Relaxed structures from a DFT study of these cases:
- MoO2Cl2 adsorbed on a full inhibitor layer of (diethylamino)trimethylsilane (bound by SiMe3(NEt2) + H* → SiC3H9* + C4H11N; 2.7 per nm²) on amorphous Al2O3 with 7.2 OH per nm²
- the reaction O-H* + MoO2Cl2 → O-MoO2Cl* + HCl at a full inhibitor layer of (diethylamino)trimethylsilane (bound by SiMe3(NEt2) + H* → SiC3H9* + C4H11N; 2.7 per nm²) on amorphous Al2O3 with 7.2 OH per nm²
- the reaction O-[C3H9Si]* + MoO2Cl2 → O-MoOCl2(O[C3H9Si])* at a full inhibitor layer of (diethylamino)trimethylsilane (bound by SiMe3(NEt2) + H* → SiC3H9* + C4H11N; 2.7 per nm²) on amorphous Al2O3 with 7.2 OH per nm²
- MoO2Cl2 adsorbed on a full inhibitor layer of (diethylamino)trimethylsilane (bound by SiMe3(NEt2) + H* → SiC3H9* + C4H11N; 2.7 per nm²), less one molecule per cell, on amorphous Al2O3 with 7.2 OH per nm²
- the reaction O-H* + MoO2Cl2 → O-MoO2Cl* + HCl at a full inhibitor layer of (diethylamino)trimethylsilane (bound by SiMe3(NEt2) + H* → SiC3H9* + C4H11N; 2.7 per nm²), less one molecule per cell, on amorphous Al2O3 with 7.2 OH per nm²
- the reaction O-[C3H9Si]* + MoO2Cl2 → O-MoO2Cl* + [C3H9Si]Cl at a full inhibitor layer of (diethylamino)trimethylsilane (bound by SiMe3(NEt2) + H* → SiC3H9* + C4H11N; 2.7 per nm²), less one molecule per cell, on amorphous Al2O3 with 7.2 OH per nm²

They can include metastable forms and reference structures, such as a clean host or a free molecule. Learned potentials proposed many of the starting structures, and made any amorphous part.

A slab (Al36C9H38O61Si3), relaxed in r2SCAN+rVV10 with the first 52 atoms held:
147
Lattice="10.3634 0 0 -0.0736 10.699 0 0 0 27.5" pbc="T T F"
H 0.559 4.656 6
H 9.607 0.713 6.199
H 5.632 10.403 6.731
O 0.467 5.129 6.829
O 9.748 10.666 6.761
H 9.216 6.821 7.071
O 5.081 10.394 7.52
H 5.85 3.325 7.611
H 1.074 0.032 7.696
O 8.667 6.339 7.703
O 9.895 2.857 7.856
O 7.309 9.059 7.923
O 7.394 1.112 8.008
O 5.21 2.731 8.013
O 2.407 3.369 8.13
Al 9.449 4.684 8.081
Al 1.776 5.05 8.104
O 2.843 6.349 8.106
Al 8.641 10.293 8.097
O 1.708 0.529 8.281
Al 1.059 2.227 8.485
Al 5.694 1.061 8.626
O 7.882 4.029 8.639
O 9.609 8.793 8.656
Al 8.473 2.212 8.85
Al 5.698 9.097 8.78
Al 8.071 7.672 8.858
O 3.776 9.044 9.201
Al 3.864 3.176 9.336
O 0.419 4.942 9.326
O 9.387 0.712 9.424
Al 3.141 7.388 9.432
O 4.031 1.361 9.509
O 6.329 7.542 9.528
Al 2.936 10.63 9.5
O 5.972 10.427 9.972
Al 6.879 4.149 10.114
O 0.801 2.328 10.245
O 5.134 4.168 10.174
Al 10.305 8.272 10.16
O 1.593 7.613 10.329
O 9.011 7.104 10.36
O 7.605 2.534 10.503
O 2.728 4.054 10.619
Al 0.226 0.58 10.739
O 4.096 6.629 10.674
Al 0.954 4.024 10.781
O 1.936 10.629 10.955
O 7.274 5.504 11.122
Al 5.875 6.843 11.183
O 9.971 9.604 11.252
Al 4.009 4.947 11.604
Al 5.882 10.118 11.638
Al 8.894 5.929 11.705
O 10.054 4.537 11.956
Al 8.011 1.816 12.089
Al 1.988 7.264 12.081
O 9.738 1.324 12.217
O 6.368 8.455 12.202
O 4.383 10.535 12.488
O 6.877 0.556 12.576
O 2.476 5.647 12.568
O 5.237 5.968 12.614
O 0.268 7.416 12.662
Al 2.548 10.396 12.692
O 4.516 3.564 12.755
Al 10.094 9.118 12.896
O 2.725 8.535 13.06
O 7.639 3.121 13.186
O 2.3 1.427 13.316
O 8.611 5.905 13.518
O 0.868 10.224 13.549
Al 0.382 1.202 13.721
Al 3.489 2.587 13.813
Al 6.012 3.343 13.767
Al 9.665 4.343 13.821
Al 7.068 8.528 13.886
O 8.817 8.598 13.949
Al 5.35 0.242 14.023
Al 2.265 5.356 14.315
Al 5.138 6.153 14.315
O 0.303 2.904 14.363
O 5.073 1.915 14.482
O 0.542 5.499 14.532
Al 9.956 7.029 14.454
H 1.244 3.245 14.672
O 2.637 3.74 14.791
O 6.495 7.156 14.801
O 6.62 10.023 14.801
O 9.369 0.931 14.947
O 6.052 4.724 14.898
O 3.5 6.572 14.859
Al 2.85 8.331 14.931
O 3.88 9.979 14.882
Al 7.645 5.626 15.104
O 0.992 8.029 15.177
O 8.647 4.116 15.373
Al 8.011 10.694 15.72
H 3.809 10.159 15.834
Al 9.18 2.506 15.91
O 8.858 6.737 15.943
H 0.881 8.215 16.117
H 1.917 0.481 16.22
H 8.555 7.592 16.323
O 7.649 1.56 16.583
H 2.817 1.975 16.579
H 4.789 2.87 16.729
O 2.999 8.531 16.698
O 8.422 9.368 16.764
C 2.321 1.109 17.022
H 5.226 6.235 17.173
O 10.227 2.512 17.264
H 2.484 5.308 17.324
H 5.806 4.099 17.469
H 3.057 0.509 17.566
C 5.383 3.104 17.61
H 8.937 9.537 17.556
H 5.353 10.445 17.688
H 1.136 6.351 17.78
H 5.796 7.799 17.769
Si 6.719 1.867 17.96
C 2.175 6.096 18.018
C 5.092 6.984 17.958
Si 3.315 7.582 17.983
Si 0.928 1.662 18.135
H 0.354 9.925 18.259
C 5.995 0.233 18.487
H 4.712 3.153 18.474
H 6.682 10.221 18.816
C 0.161 0.096 18.868
H 5.363 6.51 18.905
H 9.438 0.166 18.95
H 8.315 3.479 18.951
H 2.167 5.658 19.019
H 2.172 3.53 19.16
H 5.308 0.397 19.322
C 7.769 2.604 19.311
C 1.607 2.678 19.54
H 3.579 9.501 19.549
C 3.033 8.556 19.555
H 8.497 1.917 19.74
H 1.974 8.782 19.694
H 0.471 10.602 19.872
H 7.104 2.933 20.116
H 2.276 2.075 20.16
H 0.812 3.065 20.182
H 3.364 7.985 20.426

A slab (Al36C9Cl2H38MoO63Si3), relaxed in r2SCAN+rVV10 with the first 52 atoms held:
152
Lattice="10.3634 0 0 -0.0736 10.699 0 0 0 27.5" pbc="T T F"
H 0.559 4.656 6
H 9.607 0.713 6.199
H 5.632 10.403 6.731
O 0.467 5.129 6.829
O 9.748 10.666 6.761
H 9.216 6.821 7.071
O 5.081 10.394 7.52
H 5.85 3.325 7.611
H 1.074 0.032 7.696
O 8.667 6.339 7.703
O 9.895 2.857 7.856
O 7.309 9.059 7.923
O 7.394 1.112 8.008
O 5.21 2.731 8.013
O 2.407 3.369 8.13
Al 9.449 4.684 8.081
Al 1.776 5.05 8.104
O 2.843 6.349 8.106
Al 8.641 10.293 8.097
O 1.708 0.529 8.281
Al 1.059 2.227 8.485
Al 5.694 1.061 8.626
O 7.882 4.029 8.639
O 9.609 8.793 8.656
Al 8.473 2.212 8.85
Al 5.698 9.097 8.78
Al 8.071 7.672 8.858
O 3.776 9.044 9.201
Al 3.864 3.176 9.336
O 0.419 4.942 9.326
O 9.387 0.712 9.424
Al 3.141 7.388 9.432
O 4.031 1.361 9.509
O 6.329 7.542 9.528
Al 2.936 10.63 9.5
O 5.972 10.427 9.972
Al 6.879 4.149 10.114
O 0.801 2.328 10.245
O 5.134 4.168 10.174
Al 10.305 8.272 10.16
O 1.593 7.613 10.329
O 9.011 7.104 10.36
O 7.605 2.534 10.503
O 2.728 4.054 10.619
Al 0.226 0.58 10.739
O 4.096 6.629 10.674
Al 0.954 4.024 10.781
O 1.936 10.629 10.955
O 7.274 5.504 11.122
Al 5.875 6.843 11.183
O 9.971 9.604 11.252
Al 4.009 4.947 11.604
Al 5.893 10.097 11.637
Al 8.882 5.94 11.711
O 10.06 4.558 11.951
Al 8.007 1.796 12.076
Al 1.996 7.277 12.092
O 9.742 1.328 12.215
O 6.383 8.426 12.188
O 4.395 10.512 12.495
O 6.907 0.514 12.568
O 2.483 5.654 12.572
O 5.239 5.973 12.623
O 0.272 7.449 12.673
Al 2.555 10.393 12.695
O 4.506 3.57 12.751
Al 10.1 9.148 12.901
O 2.729 8.542 13.083
O 7.602 3.068 13.183
O 2.321 1.432 13.312
O 8.632 5.957 13.52
O 0.873 10.253 13.547
Al 0.414 1.239 13.702
Al 3.501 2.591 13.821
Al 5.998 3.348 13.757
Al 9.724 4.397 13.803
Al 7.073 8.476 13.865
Al 5.351 0.225 14.027
O 8.815 8.698 13.983
O 0.345 2.937 14.312
Al 2.304 5.362 14.322
Al 5.152 6.146 14.33
Al 9.988 7.05 14.444
O 5.077 1.903 14.461
O 0.586 5.531 14.537
H 1.273 3.263 14.646
O 2.668 3.746 14.815
O 6.506 7.143 14.842
O 6.61 9.963 14.766
O 6.051 4.711 14.904
O 3.514 6.591 14.869
O 3.863 10.002 14.917
O 9.399 0.966 14.954
Al 2.854 8.338 14.98
Al 7.647 5.627 15.221
O 0.994 8.081 15.183
O 8.653 4.119 15.255
Al 8.074 10.576 15.599
Al 8.903 2.486 15.807
O 8.923 6.777 15.903
H 3.829 10.154 15.875
H 0.756 8.425 16.054
O 7.502 1.426 16.418
H 8.655 7.602 16.357
O 3.041 8.546 16.749
O 8.641 9.386 16.729
H 4.244 2.209 16.939
H 5.414 3.516 16.872
H 5.526 9.864 16.988
H 2.122 1.926 17.286
H 2.78 5.408 17.276
O 9.598 2.81 17.411
H 0.871 0.698 17.514
C 5.083 2.663 17.463
Si 6.446 1.441 17.743
H 8.734 9.554 17.667
H 0.186 7.648 17.834
H 2.547 0.309 17.889
C 1.797 1.105 17.93
Cl 7.572 4.987 17.9
O 0.357 5.288 17.861
C 5.721 10.406 17.914
H 4.316 5.934 17.969
C 3.228 5.984 18.087
Si 2.704 7.781 18.149
H 4.725 3.049 18.418
H 6.396 9.778 18.502
H 4.781 10.452 18.466
Mo 9.818 4.123 18.622
C 0.888 8.055 18.563
H 0.717 9.132 18.653
H 2.976 5.48 19.025
H 8.353 1.311 19.345
C 7.362 1.771 19.34
H 0.632 7.6 19.524
H 7.455 2.831 19.58
O 0.681 3.129 19.575
H 4.684 8.364 19.584
C 3.601 8.48 19.642
Si 1.555 1.7 19.682
H 3.379 9.533 19.832
H 10.05 0.125 20.202
H 6.795 1.317 20.158
H 3.567 3.057 20.176
H 3.873 1.342 20.482
H 3.258 7.919 20.517
C 3.129 2.139 20.567
Cl 9.075 5.02 20.643
C 0.583 0.489 20.706
H 1.125 10.316 20.942
H 0.276 0.946 21.65
H 2.928 2.294 21.629

A slab (Al36C6Cl2H30MoO63Si2), relaxed in r2SCAN+rVV10 with the first 52 atoms held:
140
Lattice="10.3634 0 0 -0.0736 10.699 0 0 0 27.5" pbc="T T F"
H 0.559 4.656 6
H 9.607 0.713 6.199
H 5.632 10.403 6.731
O 0.467 5.129 6.829
O 9.748 10.666 6.761
H 9.216 6.821 7.071
O 5.081 10.394 7.52
H 5.85 3.325 7.611
H 1.074 0.032 7.696
O 8.667 6.339 7.703
O 9.895 2.857 7.856
O 7.309 9.059 7.923
O 7.394 1.112 8.008
O 5.21 2.731 8.013
O 2.407 3.369 8.13
Al 9.449 4.684 8.081
Al 1.776 5.05 8.104
O 2.843 6.349 8.106
Al 8.641 10.293 8.097
O 1.708 0.529 8.281
Al 1.059 2.227 8.485
Al 5.694 1.061 8.626
O 7.882 4.029 8.639
O 9.609 8.793 8.656
Al 8.473 2.212 8.85
Al 5.698 9.097 8.78
Al 8.071 7.672 8.858
O 3.776 9.044 9.201
Al 3.864 3.176 9.336
O 0.419 4.942 9.326
O 9.387 0.712 9.424
Al 3.141 7.388 9.432
O 4.031 1.361 9.509
O 6.329 7.542 9.528
Al 2.936 10.63 9.5
O 5.972 10.427 9.972
Al 6.879 4.149 10.114
O 0.801 2.328 10.245
O 5.134 4.168 10.174
Al 10.305 8.272 10.16
O 1.593 7.613 10.329
O 9.011 7.104 10.36
O 7.605 2.534 10.503
O 2.728 4.054 10.619
Al 0.226 0.58 10.739
O 4.096 6.629 10.674
Al 0.954 4.024 10.781
O 1.936 10.629 10.955
O 7.274 5.504 11.122
Al 5.875 6.843 11.183
O 9.971 9.604 11.252
Al 4.009 4.947 11.604
Al 5.891 10.108 11.64
Al 8.882 5.941 11.716
O 10.05 4.545 11.938
Al 8.014 1.81 12.087
Al 1.995 7.274 12.079
O 9.733 1.307 12.212
O 6.372 8.437 12.203
O 4.385 10.537 12.484
O 6.873 0.557 12.576
O 2.486 5.65 12.567
O 5.24 5.972 12.622
O 0.28 7.447 12.656
Al 2.551 10.386 12.693
O 4.505 3.583 12.782
Al 10.093 9.143 12.902
O 2.749 8.528 13.066
O 7.646 3.087 13.224
O 2.293 1.445 13.297
O 8.616 5.949 13.514
O 0.891 10.233 13.534
Al 0.391 1.221 13.717
Al 3.511 2.549 13.779
Al 6.021 3.339 13.788
Al 9.679 4.367 13.793
Al 7.071 8.461 13.887
Al 5.353 0.227 14.021
O 8.816 8.632 13.967
Al 2.263 5.412 14.308
Al 5.155 6.134 14.329
O 0.182 2.876 14.383
Al 9.954 7.023 14.41
O 5.06 1.906 14.487
O 0.558 5.503 14.48
H 1.638 3.357 14.845
O 2.59 3.716 14.789
O 6.595 9.962 14.765
O 6.015 4.69 14.92
O 3.514 6.559 14.869
O 6.495 7.132 14.875
Al 2.842 8.336 14.943
O 3.837 10.03 14.875
O 9.436 0.823 14.976
O 1.007 8.004 15.168
O 8.691 4.191 15.344
Al 7.58 5.613 15.361
Al 8.019 10.609 15.65
Al 9.166 2.509 15.677
H 3.757 10.214 15.824
O 8.948 6.769 15.944
H 0.93 8.03 16.134
O 7.587 1.574 16.241
H 8.686 7.627 16.36
H 1.936 1.455 16.54
H 0.805 0.085 16.619
O 2.975 8.534 16.691
H 6.88 1.877 16.813
O 8.425 9.347 16.76
C 1.354 0.815 17.216
O 9.796 2.926 17.326
O 7.478 5.093 17.286
H 5.541 6.813 17.411
H 5.746 9.725 17.412
Cl 0.997 5.41 17.563
H 8.591 9.435 17.698
H 2.07 0.262 17.828
Mo 9.084 4.942 17.988
H 4.11 5.934 17.967
H 4.587 0.098 18.126
Si 3.777 8.393 18.096
C 4.746 6.801 18.162
C 5.003 9.82 18.212
Si 0.294 1.875 18.336
H 8.534 0.621 18.712
H 2.282 3.208 19.005
Cl 9.043 7.032 19.03
H 5.229 6.654 19.131
H 5.547 9.812 19.161
C 9.419 0.866 19.304
O 8.854 4.139 19.432
H 1.814 7.689 19.419
C 1.444 2.733 19.515
C 2.568 8.475 19.517
H 2.042 9.433 19.555
H 9.792 10.633 19.662
H 0.954 3.482 20.137
H 9.074 1.425 20.177
H 1.847 1.963 20.181
H 3.071 8.338 20.477

A slab (Al36C6Cl2H30MoO63Si2), relaxed in r2SCAN+rVV10 with the first 52 atoms held:
140
Lattice="10.3634 0 0 -0.0736 10.699 0 0 0 27.5" pbc="T T F"
H 0.559 4.656 6
H 9.607 0.713 6.199
H 5.632 10.403 6.731
O 0.467 5.129 6.829
O 9.748 10.666 6.761
H 9.216 6.821 7.071
O 5.081 10.394 7.52
H 5.85 3.325 7.611
H 1.074 0.032 7.696
O 8.667 6.339 7.703
O 9.895 2.857 7.856
O 7.309 9.059 7.923
O 7.394 1.112 8.008
O 5.21 2.731 8.013
O 2.407 3.369 8.13
Al 9.449 4.684 8.081
Al 1.776 5.05 8.104
O 2.843 6.349 8.106
Al 8.641 10.293 8.097
O 1.708 0.529 8.281
Al 1.059 2.227 8.485
Al 5.694 1.061 8.626
O 7.882 4.029 8.639
O 9.609 8.793 8.656
Al 8.473 2.212 8.85
Al 5.698 9.097 8.78
Al 8.071 7.672 8.858
O 3.776 9.044 9.201
Al 3.864 3.176 9.336
O 0.419 4.942 9.326
O 9.387 0.712 9.424
Al 3.141 7.388 9.432
O 4.031 1.361 9.509
O 6.329 7.542 9.528
Al 2.936 10.63 9.5
O 5.972 10.427 9.972
Al 6.879 4.149 10.114
O 0.801 2.328 10.245
O 5.134 4.168 10.174
Al 10.305 8.272 10.16
O 1.593 7.613 10.329
O 9.011 7.104 10.36
O 7.605 2.534 10.503
O 2.728 4.054 10.619
Al 0.226 0.58 10.739
O 4.096 6.629 10.674
Al 0.954 4.024 10.781
O 1.936 10.629 10.955
O 7.274 5.504 11.122
Al 5.875 6.843 11.183
O 9.971 9.604 11.252
Al 4.009 4.947 11.604
Al 5.886 10.129 11.647
Al 8.893 5.925 11.7
O 10.064 4.549 11.956
Al 8.016 1.819 12.09
Al 1.991 7.279 12.078
O 9.738 1.318 12.204
O 6.374 8.453 12.197
O 4.382 10.531 12.522
O 6.895 0.553 12.567
O 2.467 5.648 12.553
O 5.236 5.975 12.617
O 0.273 7.436 12.659
Al 2.541 10.39 12.681
O 4.495 3.597 12.812
Al 10.092 9.142 12.905
O 2.74 8.531 13.069
O 7.618 3.116 13.187
O 2.304 1.433 13.299
O 8.625 5.933 13.511
O 0.888 10.237 13.522
Al 0.384 1.224 13.719
Al 3.506 2.543 13.799
Al 6.016 3.318 13.815
Al 9.701 4.335 13.83
Al 7.077 8.513 13.874
O 8.829 8.601 13.986
Al 5.319 0.201 14.078
Al 2.262 5.39 14.285
Al 5.152 6.148 14.322
O 0.224 2.884 14.371
Al 9.959 7.044 14.423
O 5.051 1.892 14.495
O 0.561 5.519 14.541
H 1.625 3.339 14.847
O 2.583 3.715 14.799
O 3.504 6.543 14.848
O 6.522 7.14 14.803
O 6.632 10.002 14.774
O 9.432 0.829 14.944
O 6.041 4.714 14.919
Al 2.848 8.321 14.949
O 3.927 9.909 14.96
Al 7.645 5.61 15.086
O 0.975 8.05 15.151
O 8.665 4.163 15.365
Al 8.066 0.044 15.671
Al 9.274 2.523 15.805
H 3.957 9.997 15.932
O 8.872 6.751 15.954
H 0.883 8.238 16.095
H 1.701 0.318 16.347
O 7.62 1.668 16.309
H 2.832 1.687 16.495
H 9.36 6.295 16.654
O 2.951 8.432 16.706
H 8.451 8.67 16.788
O 8.267 9.6 17.005
C 2.215 0.977 17.055
H 7.305 1.762 17.219
O 10.201 2.56 17.241
H 1.159 5.828 17.198
H 4.203 5.494 17.337
H 2.888 0.347 17.645
O 5.615 9.549 17.778
H 5.26 6.808 17.873
C 1.256 6.544 18.021
H 0.424 7.258 17.981
Si 2.885 7.493 18.035
C 4.32 6.288 18.08
Si 0.997 1.889 18.159
H 2.41 3.915 18.406
O 7.484 0.623 18.816
Mo 6.961 9.688 18.788
H 1.122 5.985 18.949
H 10.179 10.488 18.909
C 1.955 3.193 19.086
H 4.414 5.81 19.058
Cl 8.241 7.759 19.184
C 0.277 0.689 19.394
H 3.612 9.339 19.528
C 2.839 8.57 19.551
H 1.87 9.07 19.616
H 2.76 2.73 19.665
H 1.319 3.74 19.786
H 9.82 1.149 19.948
H 1.038 0.38 20.114
H 2.974 7.991 20.467
Cl 6.057 9.499 20.865

A slab (Al36C6H30O61Si2), relaxed in r2SCAN+rVV10 with the first 52 atoms held:
135
Lattice="10.3634 0 0 -0.0736 10.699 0 0 0 27.5" pbc="T T F"
H 0.559 4.656 6
H 9.607 0.713 6.199
H 5.632 10.403 6.731
O 0.467 5.129 6.829
O 9.748 10.666 6.761
H 9.216 6.821 7.071
O 5.081 10.394 7.52
H 5.85 3.325 7.611
H 1.074 0.032 7.696
O 8.667 6.339 7.703
O 9.895 2.857 7.856
O 7.309 9.059 7.923
O 7.394 1.112 8.008
O 5.21 2.731 8.013
O 2.407 3.369 8.13
Al 9.449 4.684 8.081
Al 1.776 5.05 8.104
O 2.843 6.349 8.106
Al 8.641 10.293 8.097
O 1.708 0.529 8.281
Al 1.059 2.227 8.485
Al 5.694 1.061 8.626
O 7.882 4.029 8.639
O 9.609 8.793 8.656
Al 8.473 2.212 8.85
Al 5.698 9.097 8.78
Al 8.071 7.672 8.858
O 3.776 9.044 9.201
Al 3.864 3.176 9.336
O 0.419 4.942 9.326
O 9.387 0.712 9.424
Al 3.141 7.388 9.432
O 4.031 1.361 9.509
O 6.329 7.542 9.528
Al 2.936 10.63 9.5
O 5.972 10.427 9.972
Al 6.879 4.149 10.114
O 0.801 2.328 10.245
O 5.134 4.168 10.174
Al 10.305 8.272 10.16
O 1.593 7.613 10.329
O 9.011 7.104 10.36
O 7.605 2.534 10.503
O 2.728 4.054 10.619
Al 0.226 0.58 10.739
O 4.096 6.629 10.674
Al 0.954 4.024 10.781
O 1.936 10.629 10.955
O 7.274 5.504 11.122
Al 5.875 6.843 11.183
O 9.971 9.604 11.252
Al 4.009 4.947 11.604
Al 5.88 10.119 11.639
Al 8.892 5.926 11.707
O 10.068 4.552 11.958
Al 8.006 1.817 12.091
Al 1.991 7.28 12.079
O 9.726 1.311 12.206
O 6.369 8.453 12.196
O 4.381 10.548 12.492
O 6.868 0.557 12.581
O 2.472 5.652 12.558
O 5.238 5.971 12.618
O 0.283 7.439 12.676
Al 2.548 10.399 12.688
O 4.49 3.6 12.808
Al 10.097 9.142 12.902
O 2.747 8.534 13.066
O 7.606 3.12 13.175
O 2.299 1.443 13.299
O 8.626 5.929 13.516
O 0.89 10.24 13.529
Al 0.373 1.225 13.72
Al 3.505 2.549 13.801
Al 6.013 3.347 13.803
Al 9.7 4.347 13.836
Al 7.072 8.517 13.877
Al 5.363 0.238 14.027
O 8.821 8.618 13.959
Al 2.256 5.403 14.29
Al 5.147 6.153 14.322
O 0.221 2.887 14.37
O 5.062 1.914 14.5
Al 9.957 7.051 14.458
O 0.557 5.524 14.552
H 1.621 3.348 14.84
O 2.581 3.724 14.799
O 6.5 7.153 14.806
O 6.618 9.998 14.788
O 6.039 4.724 14.931
O 3.5 6.556 14.859
Al 2.858 8.345 14.937
O 3.881 9.996 14.891
O 9.428 0.835 14.958
Al 7.656 5.631 15.111
O 1.002 8.049 15.187
O 8.648 4.152 15.359
Al 8.025 10.662 15.693
Al 9.262 2.52 15.789
H 3.846 10.149 15.85
O 8.863 6.763 15.943
H 0.88 8.21 16.131
H 2.053 0.671 16.293
O 7.641 1.606 16.329
H 8.562 7.605 16.348
O 3.052 8.519 16.692
H 2.993 2.097 16.791
O 8.363 9.397 16.835
H 6.982 1.904 16.956
C 2.404 1.252 17.154
O 10.203 2.543 17.227
H 4.259 5.55 17.307
H 1.225 6.069 17.571
H 3.059 0.598 17.738
H 5.425 6.838 17.652
H 8.815 9.609 17.654
C 4.495 6.37 17.989
Si 3.124 7.647 18.063
Si 0.935 1.831 18.172
H 0.24 10.133 18.346
C 1.478 6.794 18.351
H 0.657 7.518 18.399
C 0.197 0.307 18.997
H 2.056 3.864 19.011
H 4.684 5.935 18.975
H 9.498 0.454 19.213
H 1.473 6.255 19.302
H 4.432 9.309 19.357
C 1.542 3.019 19.475
C 3.472 8.803 19.489
H 2.698 9.57 19.572
H 0.691 0.064 19.941
H 0.716 3.421 20.067
H 2.243 2.534 20.159
H 3.511 8.266 20.44

A slab (Al36C6H30O61Si2), relaxed in r2SCAN+rVV10 with the first 52 atoms held:
135
Lattice="10.3634 0 0 -0.0736 10.699 0 0 0 27.5" pbc="T T F"
H 0.559 4.656 6
H 9.607 0.713 6.199
H 5.632 10.403 6.731
O 0.467 5.129 6.829
O 9.748 10.666 6.761
H 9.216 6.821 7.071
O 5.081 10.394 7.52
H 5.85 3.325 7.611
H 1.074 0.032 7.696
O 8.667 6.339 7.703
O 9.895 2.857 7.856
O 7.309 9.059 7.923
O 7.394 1.112 8.008
O 5.21 2.731 8.013
O 2.407 3.369 8.13
Al 9.449 4.684 8.081
Al 1.776 5.05 8.104
O 2.843 6.349 8.106
Al 8.641 10.293 8.097
O 1.708 0.529 8.281
Al 1.059 2.227 8.485
Al 5.694 1.061 8.626
O 7.882 4.029 8.639
O 9.609 8.793 8.656
Al 8.473 2.212 8.85
Al 5.698 9.097 8.78
Al 8.071 7.672 8.858
O 3.776 9.044 9.201
Al 3.864 3.176 9.336
O 0.419 4.942 9.326
O 9.387 0.712 9.424
Al 3.141 7.388 9.432
O 4.031 1.361 9.509
O 6.329 7.542 9.528
Al 2.936 10.63 9.5
O 5.972 10.427 9.972
Al 6.879 4.149 10.114
O 0.801 2.328 10.245
O 5.134 4.168 10.174
Al 10.305 8.272 10.16
O 1.593 7.613 10.329
O 9.011 7.104 10.36
O 7.605 2.534 10.503
O 2.728 4.054 10.619
Al 0.226 0.58 10.739
O 4.096 6.629 10.674
Al 0.954 4.024 10.781
O 1.936 10.629 10.955
O 7.274 5.504 11.122
Al 5.875 6.843 11.183
O 9.971 9.604 11.252
Al 4.009 4.947 11.604
Al 5.881 10.118 11.638
Al 8.891 5.925 11.706
O 10.07 4.553 11.962
Al 8.003 1.815 12.092
Al 1.991 7.283 12.082
O 9.726 1.317 12.202
O 6.369 8.449 12.188
O 4.381 10.542 12.488
O 6.871 0.551 12.585
O 2.471 5.653 12.559
O 5.237 5.971 12.617
O 0.286 7.448 12.686
Al 2.547 10.398 12.698
O 4.491 3.602 12.803
Al 10.093 9.149 12.904
O 2.749 8.531 13.073
O 7.596 3.115 13.174
O 2.287 1.452 13.281
O 8.629 5.936 13.513
O 0.886 10.243 13.536
Al 0.368 1.23 13.717
Al 3.494 2.555 13.783
Al 6.007 3.341 13.808
Al 9.709 4.354 13.841
Al 7.069 8.511 13.865
Al 5.347 0.238 14.027
O 8.816 8.628 13.964
Al 2.259 5.406 14.293
Al 5.145 6.147 14.32
O 0.221 2.888 14.387
O 5.042 1.913 14.494
Al 9.962 7.058 14.463
O 0.56 5.528 14.556
H 1.605 3.347 14.817
O 2.573 3.722 14.788
O 6.498 7.151 14.798
O 6.589 9.978 14.784
O 9.393 0.847 14.925
O 6.037 4.723 14.928
O 3.504 6.555 14.861
Al 2.855 8.341 14.947
O 3.819 10.039 14.877
Al 7.653 5.634 15.101
O 1.006 8.048 15.206
O 8.639 4.158 15.346
Al 8.007 10.659 15.666
Al 9.206 2.513 15.774
H 3.706 10.285 15.809
O 8.86 6.764 15.942
H 0.918 8.168 16.161
O 7.567 1.599 16.266
H 8.565 7.607 16.347
H 2.73 1.733 16.407
H 1.604 0.358 16.518
O 3.036 8.484 16.7
O 8.4 9.414 16.813
H 6.958 1.851 16.96
C 2.161 1.103 17.096
O 10.039 2.5 17.273
H 5.634 6.668 17.259
H 5.826 9.567 17.526
H 4.175 5.734 17.637
H 2.876 0.561 17.719
H 8.762 9.639 17.67
H 2.11 4.306 17.772
C 4.803 6.566 17.963
Si 0.988 2.143 18.136
Si 3.854 8.179 18.066
C 5.128 9.526 18.368
H 4.682 10.515 18.503
C 1.862 3.71 18.655
H 5.23 6.301 18.934
H 2.791 3.512 19.197
H 1.223 4.322 19.296
H 1.928 7.294 19.345
H 5.72 9.312 19.262
H 0.075 0.182 19.359
C 2.639 8.114 19.482
H 2.067 9.043 19.546
C 0.509 1.144 19.644
H 10.13 1.675 20.245
H 1.37 0.935 20.285
H 3.135 7.962 20.443
